Relaxed crystal structures

SrB2O2S2 (Pbcn), relaxed in r2SCAN:
{"group": "Pbcn", "cell": {"a": 13.667, "b": 4.476, "c": 8.364}, "sites": [["Sr", "4c", 0, 0.1847, 0.25], ["S", "8d", 0.0975, 0.6814, 0.0722], ["B", "8d", 0.209, 0.7891, 0.1724], ["O", "8d", 0.2197, 0.0888, 0.2138]]}

SrB2O2S2 (C2/c), relaxed in r2SCAN:
{"group": "C2/c", "cell": {"a": 9.893, "b": 6.76, "c": 7.946, "beta": 88.86}, "sites": [["Sr", "4e", 0, 0.0991, 0.25], ["O", "8f", 0.9479, 0.1999, 0.9432], ["B", "8f", 0.8868, 0.3506, 0.8937], ["S", "8f", 0.8016, 0.5488, 0.824]]}

Na4PtOS2 (Pbam), relaxed in r2SCAN:
{"group": "Pbam", "cell": {"a": 10.296, "b": 7.719, "c": 3.562}, "sites": [["O", "2a", 0, 0, 0], ["Pt", "2c", 0, 0.5, 0], ["S", "4h", 0.1482, 0.4564, 0.5], ["Na", "4g", 0.1819, 0.1528, 0], ["Na", "4h", 0.936, 0.1641, 0.5]]}

Li3Pt(OH)S2 (Immm), relaxed in r2SCAN:
{"group": "Immm", "cell": {"a": 3.573, "b": 12.521, "c": 11.942}, "sites": [["Pt", "4h", 0, 0.1891, 0.5], ["S", "8l", 0, 0.3088, 0.1271], ["Li", "4j", 0.5, 0, 0.3028], ["Li", "8l", 0, 0.1498, 0.2402], ["O", "4i", 0, 0, 0.2193], ["H", "4i", 0, 0, 0.1386]]}

BaMo3(OH)S3 (P21/m), relaxed in r2SCAN:
{"group": "P2_1/m", "cell": {"a": 8.866, "b": 4.425, "c": 8.897, "beta": 96.39}, "sites": [["Ba", "2e", 0.1915, 0.25, 0.4664], ["Mo", "2e", 0.3623, 0.25, 0.882], ["Mo", "2e", 0.4784, 0.25, 0.1664], ["Mo", "2e", 0.6608, 0.25, 0.9514], ["O", "2e", 0.9481, 0.25, 0.6143], ["H", "2e", 0.9747, 0.25, 0.7225], ["S", "2e", 0.1988, 0.25, 0.0907], ["S", "2e", 0.5421, 0.25, 0.6827], ["S", "2e", 0.7593, 0.25, 0.2259]]}

Sr2Mo6O(OH)2S5 (P21/m), relaxed in PBEsol:
{"group": "P2_1/m", "cell": {"a": 8.79, "b": 4.363, "c": 17.138, "beta": 98.97}, "sites": [["Mo", "2e", 0.2944, 0.25, 0.1999], ["Mo", "2e", 0.475, 0.25, 0.3379], ["Mo", "2e", 0.5859, 0.25, 0.2024], ["Mo", "2e", 0.6152, 0.75, 0.293], ["Mo", "2e", 0.4294, 0.75, 0.1571], ["Mo", "2e", 0.3101, 0.75, 0.2889], ["S", "2e", 0.1909, 0.25, 0.3259], ["S", "2e", 0.754, 0.25, 0.3355], ["O", "2e", 0.4112, 0.25, 0.101], ["S", "2e", 0.7088, 0.75, 0.1638], ["S", "2e", 0.4906, 0.75, 0.414], ["S", "2e", 0.1514, 0.75, 0.1554], ["Sr", "2e", 0.1752, 0.25, 0.9983], ["O", "2e", 0.9193, 0.25, 0.0456], ["H", "2e", 0.9343, 0.25, 0.1033], ["Sr", "2e", 0.1786, 0.25, 0.5037], ["O", "2e", 0.9243, 0.25, 0.543], ["H", "2e", 0.9243, 0.25, 0.6001]]}

Sr2Pt(OH)2S2 (C2/m), relaxed in r2SCAN:
{"group": "C2/m", "cell": {"a": 14.184, "b": 3.643, "c": 6.429, "beta": 105.55}, "sites": [["Pt", "2c", 0, 0, 0.5], ["S", "4i", 0.5018, 0, 0.2656], ["Sr", "4i", 0.1477, 0, 0.0873], ["O", "4i", 0.7612, 0, 0.1986], ["H", "4i", 0.8161, 0, 0.3266]]}

Sr2Pt(OH)2S2 (C2/m), relaxed in HSE06:
{"group": "C2/m", "cell": {"a": 14.268, "b": 3.627, "c": 6.46, "beta": 103.25}, "sites": [["Pt", "2c", 0, 0, 0.5], ["S", "4i", 0.4986, 0, 0.2654], ["Sr", "4i", 0.1446, 0, 0.0789], ["O", "4i", 0.7557, 0, 0.1935], ["H", "4i", 0.8044, 0, 0.3239]]}

Ca2Pt(OH)2S2 (C2/m), relaxed in r2SCAN:
{"group": "C2/m", "cell": {"a": 13.312, "b": 3.519, "c": 6.38, "beta": 101.77}, "sites": [["Pt", "2c", 0, 0, 0.5], ["S", "4i", 0.4938, 0, 0.2534], ["Ca", "4i", 0.148, 0, 0.0809], ["O", "4i", 0.7537, 0, 0.1862], ["H", "4i", 0.805, 0, 0.3178]]}

Ca2Pt(OH)2S2 (C2/m), relaxed in r2SCAN:
{"group": "C2/m", "cell": {"a": 12.58, "b": 3.626, "c": 7.019, "beta": 80.93}, "sites": [["Pt", "2a", 0, 0, 0], ["S", "4i", 0.6189, 0, 1.0085], ["Ca", "4i", 0.2308, 0, 0.7202], ["O", "4i", 0.1745, 0, 0.4251], ["H", "4i", 0.1047, 0, 0.385]]}

Sr2Pt(OH)2S2 (C2/m), relaxed in r2SCAN:
{"group": "C2/m", "cell": {"a": 10.588, "b": 3.745, "c": 7.662, "beta": 97.39}, "sites": [["Pt", "2a", 0, 0, 0], ["S", "4i", 0.5857, 0, -0.1384], ["Sr", "4i", 0.2846, 0, 0.724], ["O", "4i", 0.1427, 0, 0.4417], ["H", "4i", 0.0516, 0, 0.4107]]}

Sr2Pt(OH)2S2 (P21/c), relaxed in r2SCAN:
{"group": "P2_1/c", "cell": {"a": 3.715, "b": 8.634, "c": 9.814, "beta": 100.41}, "sites": [["Pt", "2a", 0, 0, 0], ["S", "4e", 0.5724, 0.9674, 0.1527], ["Sr", "4e", 0.8244, 0.6261, 0.135], ["O", "4e", 0.7553, 0.369, 0.0287], ["H", "4e", 0.7651, 0.2649, 0.0654]]}

Ba2Pt(OH)2S2 (C2/m), relaxed in r2SCAN:
{"group": "C2/m", "cell": {"a": 10.96, "b": 3.808, "c": 8.248, "beta": 97.77}, "sites": [["Pt", "2a", 0, 0, 0], ["S", "4i", 0.5803, 0, 0.8714], ["Ba", "4i", 0.2811, 0, 0.7289], ["O", "4i", 0.1394, 0, 0.4445], ["H", "4i", 0.0513, 0, 0.4142]]}

Ca2Pt(OH)2S2 (C2/m), relaxed in r2SCAN:
{"group": "C2/m", "cell": {"a": 10.42, "b": 3.656, "c": 7.154, "beta": 97.88}, "sites": [["Pt", "2a", 0, 0, 0], ["S", "4i", 0.5915, 0, 0.8542], ["Ca", "4i", 0.2865, 0, 0.7196], ["O", "4i", 0.1482, 0, 0.4369], ["H", "4i", 0.0553, 0, 0.4062]]}
